Relaxed structures from a DFT study of these cases:
- rock-salt MgO with 8 Be for Mg in 16 formula units; lowest arrangement found, stress-free
- wurtzite MgO with 8 Be for Mg in 16 formula units; lowest arrangement found, stress-free
- wurtzite BeO; stress-free

They can include metastable forms, forms that only their symmetry keeps from distorting, and reference structures, such as a clean host or a free molecule. Many lattices were held, and may come from another functional. Learned potentials proposed many of the starting structures, and made any amorphous part.

A crystal, started in the rock salt structure (8 Be, 8 Mg and 16 O atoms), loosely relaxed in PBEsol with the lattice free:
32
Lattice="4.0919 4.1833 4.3253 4.1478 4.1027 -4.3007 -4.1849 4.1957 -4.2447" pbc="T T T"
O 0.162 8.24 -6.885
Be -0.598 6.857 -6.621
O -0.264 6.025 -5.231
Mg 1.653 6.063 -4.681
O 1.921 7.945 -4.502
Be 3.754 4.609 -3.967
Mg 3.885 8.144 -3.976
O 3.329 10.271 -3.945
Be 0.934 8.75 -3.712
Mg -2.003 4.003 -2.34
O -1.902 6.213 -2.255
O 0.466 8.366 -2.26
O 1.96 2.983 -2.228
O 4.283 7.93 -2.092
Mg 0.222 2.04 -1.995
Mg 4.373 5.987 -2.003
O 2.122 6.019 -1.865
O -0.09 4.494 -1.665
Be 1.522 4.472 -1.554
Be 1.564 7.489 -1.597
Be -0.84 5.813 -1.192
Be 3.553 8.693 -1.037
O 2.301 8.11 -0.27
O 6.433 8.385 -0.209
O 0.158 1.94 0.012
Mg 2.222 2.242 -0.029
O 1.918 4.219 0.061
O 4.658 6.025 0.116
Mg 2.583 6.081 0.117
Be 6.067 6.949 0.45
O 2.384 6.191 2.041
Mg 2.169 4.107 2.08

A crystal, started in the rock salt structure (BeMgO2), loosely relaxed in PBEsol with the lattice free:
{"group": "Cm", "cell": {"a": 8.275, "b": 11.319, "c": 7.1, "beta": 122.22}, "sites": [["Be", "2a", 0.0698, 0, 0.5805], ["Be", "2a", 0.1739, 0.5, 0.6893], ["Be", "2a", 0.2022, 0.5, 0.0884], ["Be", "2a", 0.3953, 0, 0.147], ["Be", "4b", 0.2434, 0.3786, 0.3801], ["Be", "4b", 0.4702, 0.3833, 0.8222], ["Mg", "4b", 0.1043, 0.1226, 0.23], ["Mg", "4b", 0.2336, 0.2617, 0.9728], ["Mg", "4b", 0.3628, 0.1278, 0.7362], ["Mg", "4b", 0.4866, 0.2224, 0.4637], ["O", "2a", 0.1965, 0, 0.4802], ["O", "2a", 0.2046, 0.5, 0.4631], ["O", "2a", 0.4365, 0.5, 0.9147], ["O", "2a", 0.4781, 0, 0.9849], ["O", "4b", 0.0752, 0.1232, 0.6915], ["O", "4b", 0.0966, 0.381, 0.7243], ["O", "4b", 0.2253, 0.2533, 0.4568], ["O", "4b", 0.3252, 0.3833, 0.2206], ["O", "4b", 0.3293, 0.122, 0.1901], ["O", "4b", 0.4683, 0.2709, 0.9454]]}

A crystal, started in the rock salt structure (8 Be, 8 Mg and 16 O atoms), relaxed in PBEsol with the lattice free:
32
Lattice="4.3579 3.9485 4.2195 4.4319 4.0555 -4.3983 -4.2646 3.9503 -4.3244" pbc="T T T"
Mg 0.526 6.233 -6.382
O 2.667 5.963 -6.12
O 2.738 8.367 -4.7
Be 2.835 6.63 -4.604
Mg 0.071 4.211 -4.404
O 4.426 6.198 -4.424
O -0.057 6.321 -4.434
O 2.21 6.344 -3.126
Be 0.626 6.236 -2.945
Be 2.178 3.199 -2.813
Mg 4.05 5.672 -2.5
Mg 2.48 8.197 -2.5
O 0.086 4.77 -2.343
O 6.182 5.772 -2.296
O 3.462 3.78 -2.164
O 4.497 8.194 -2.24
O 1.483 2.018 -2.04
Mg 6.694 7.79 -2.01
O 0.135 7.709 -1.865
Be -1.33 4.787 -1.788
Be 0.022 1.498 -1.526
Be 5.829 5.721 -0.596
Be 0.918 7.311 -0.578
Be 3.601 3.897 -0.541
O 4.293 5.413 -0.416
O 2.414 7.86 -0.378
O 6.195 7.227 -0.112
Mg 0.359 4.253 0.004
Mg 2.042 1.976 0.056
O 2.271 3.953 0.336
O 0.673 6.147 0.304
Mg 2.634 5.948 0.488

A crystal, started in the rock salt structure (8 Be, 8 Mg and 16 O atoms), relaxed in r2SCAN+rVV10 with the lattice free:
32
Lattice="4.337 3.9219 4.2028 4.4022 4.0139 -4.3586 -4.261 3.9279 -4.2939" pbc="T T T"
Mg 0.495 6.166 -6.328
O 2.6 5.922 -6.072
Be 2.794 6.556 -4.563
O 2.689 8.306 -4.635
Mg 0.045 4.136 -4.369
O 4.392 6.15 -4.397
O -0.082 6.255 -4.393
O 2.185 6.272 -3.084
Be 0.616 6.142 -2.931
Be 2.206 3.187 -2.793
Mg 4.045 5.665 -2.464
Mg 2.438 8.123 -2.471
O 0.058 4.706 -2.309
O 6.153 5.729 -2.267
O 4.449 8.097 -2.21
O 3.479 3.77 -2.141
O 1.512 2.009 -2.023
Mg 6.659 7.736 -1.983
Be -1.351 4.753 -1.76
O 0.115 7.682 -1.839
Be 0.052 1.497 -1.523
Be 5.8 5.69 -0.557
Be 0.873 7.262 -0.557
Be 3.587 3.883 -0.527
O 4.264 5.414 -0.378
O 2.371 7.802 -0.355
O 6.179 7.193 -0.093
Mg 0.342 4.214 -0.005
Mg 2.041 1.959 0.06
O 2.254 3.931 0.329
O 0.627 6.097 0.305
Mg 2.582 5.911 0.493

A crystal, started in the rock salt structure (8 Be, 8 Mg and 16 O atoms), relaxed in LDA with the lattice free:
32
Lattice="4.3126 3.8813 4.1719 4.3818 3.9869 -4.3448 -4.2288 3.8927 -4.2759" pbc="T T T"
Mg 0.507 6.123 -6.303
O 2.618 5.872 -6.055
O 2.688 8.228 -4.631
Be 2.79 6.505 -4.544
O 4.371 6.089 -4.381
O -0.069 6.21 -4.376
Mg 0.063 4.12 -4.347
O 2.178 6.221 -3.08
Be 0.606 6.13 -2.9
Be 2.172 3.175 -2.777
Mg 4.022 5.617 -2.457
Mg 2.442 8.062 -2.476
O 0.076 4.668 -2.302
O 6.116 5.671 -2.268
O 4.441 8.027 -2.215
O 3.449 3.736 -2.129
O 1.481 1.997 -2.018
Mg 6.619 7.663 -1.992
O 0.124 7.585 -1.863
Be -1.336 4.688 -1.768
Be 0.025 1.483 -1.53
Be 5.78 5.631 -0.572
Be 0.881 7.206 -0.568
Be 3.575 3.843 -0.525
O 4.251 5.354 -0.384
O 2.373 7.733 -0.377
O 6.151 7.126 -0.111
Mg 0.347 4.175 -0.024
Mg 2.024 1.941 0.051
O 2.243 3.894 0.326
O 0.635 6.048 0.299
Mg 2.58 5.86 0.475

A crystal, started in the wurtzite structure (BeMgO2), relaxed in PBEsol with the lattice free:
{"group": "Pca2_1", "cell": {"a": 5.006, "b": 6.378, "c": 4.408}, "sites": [["Be", "4a", 0.0865, 0.1025, 0.4971], ["Mg", "4a", 0.0578, 0.6498, 0.5361], ["O", "4a", 0.0397, 0.6543, 0.0609], ["O", "4a", 0.1093, 0.08, 0.1296]]}

A crystal, started in the wurtzite structure (BeMgO2), loosely relaxed in r2SCAN+rVV10 with the lattice free:
{"group": "Pca2_1", "cell": {"a": 4.987, "b": 6.369, "c": 4.381}, "sites": [["Be", "4a", 0.087, 0.102, 0.4961], ["Mg", "4a", 0.0581, 0.6489, 0.5384], ["O", "4a", 0.0401, 0.654, 0.0613], ["O", "4a", 0.1081, 0.0809, 0.1278]]}

A crystal, started in the wurtzite structure (BeMgO2), loosely relaxed in LDA with the lattice free:
{"group": "Pca2_1", "cell": {"a": 4.952, "b": 6.328, "c": 4.352}, "sites": [["Be", "4a", 0.0866, 0.1023, 0.4969], ["Mg", "4a", 0.0574, 0.6495, 0.5379], ["O", "4a", 0.0394, 0.6543, 0.0603], ["O", "4a", 0.109, 0.08, 0.1287]]}
